Relaxed point defects in CuSbSe (Pmn21)

Each is one defect in a periodic cell, named by the atoms that it adds and removes. Nearby atoms may have rearranged, and its site needn't be the most stable one. Unless it was free, the lattice is the bulk crystal's, which may come from another functional.

One Cu vacancy (Cu15Sb16Se16), relaxed in r2SCAN:
47
Lattice="0 -10.5321 0 -7.6522 -5.266 -6.3647 15.3044 21.0641 0" pbc="T T T"
Cu 7.652 11.766 -6.347
Se -5.774 -10.802 -5.582
Se -1.896 -5.587 -5.574
Se -1.933 -0.3 -5.595
Se 1.933 -0.3 -5.595
Se 1.896 4.945 -5.574
Se 5.774 10.262 -5.582
Se -5.725 -5.576 -5.516
Se 5.725 4.956 -5.516
Sb -3.808 -8.134 -3.969
Sb -3.821 -2.87 -3.998
Sb 0 -2.846 -4.004
Sb 0 2.362 -4.016
Sb 3.808 2.398 -3.969
Sb 3.821 7.662 -3.998
Sb 7.652 7.654 -3.994
Sb 7.652 12.958 -3.943
Cu -1.879 -6.442 -3.19
Cu -1.908 -1.158 -3.192
Cu 1.908 -1.158 -3.192
Cu 1.879 4.09 -3.19
Cu 5.699 4.076 -3.154
Cu 5.744 9.361 -3.182
Cu 9.561 9.361 -3.182
Cu 9.606 14.608 -3.154
Se 0 -4.942 -2.396
Se 0 0.316 -2.395
Se 3.812 0.282 -2.374
Se 3.794 5.548 -2.388
Se 7.652 5.533 -2.39
Se 7.652 10.819 -2.385
Se 11.492 10.815 -2.374
Se 11.511 16.08 -2.388
Sb 1.536 -7.673 -0.78
Sb 1.927 -2.355 -0.763
Sb 5.664 2.808 -0.774
Sb 5.741 8.109 -0.795
Sb 9.563 8.109 -0.795
Sb 9.641 13.34 -0.774
Sb 13.769 13.391 -0.78
Sb 13.378 18.709 -0.763
Cu 3.808 -4.106 -0.004
Cu 3.712 1.171 -0.001
Cu 7.652 1.167 -0.004
Cu 7.652 6.388 -0.029
Cu 11.497 6.426 -0.004
Cu 11.593 11.703 -0.001
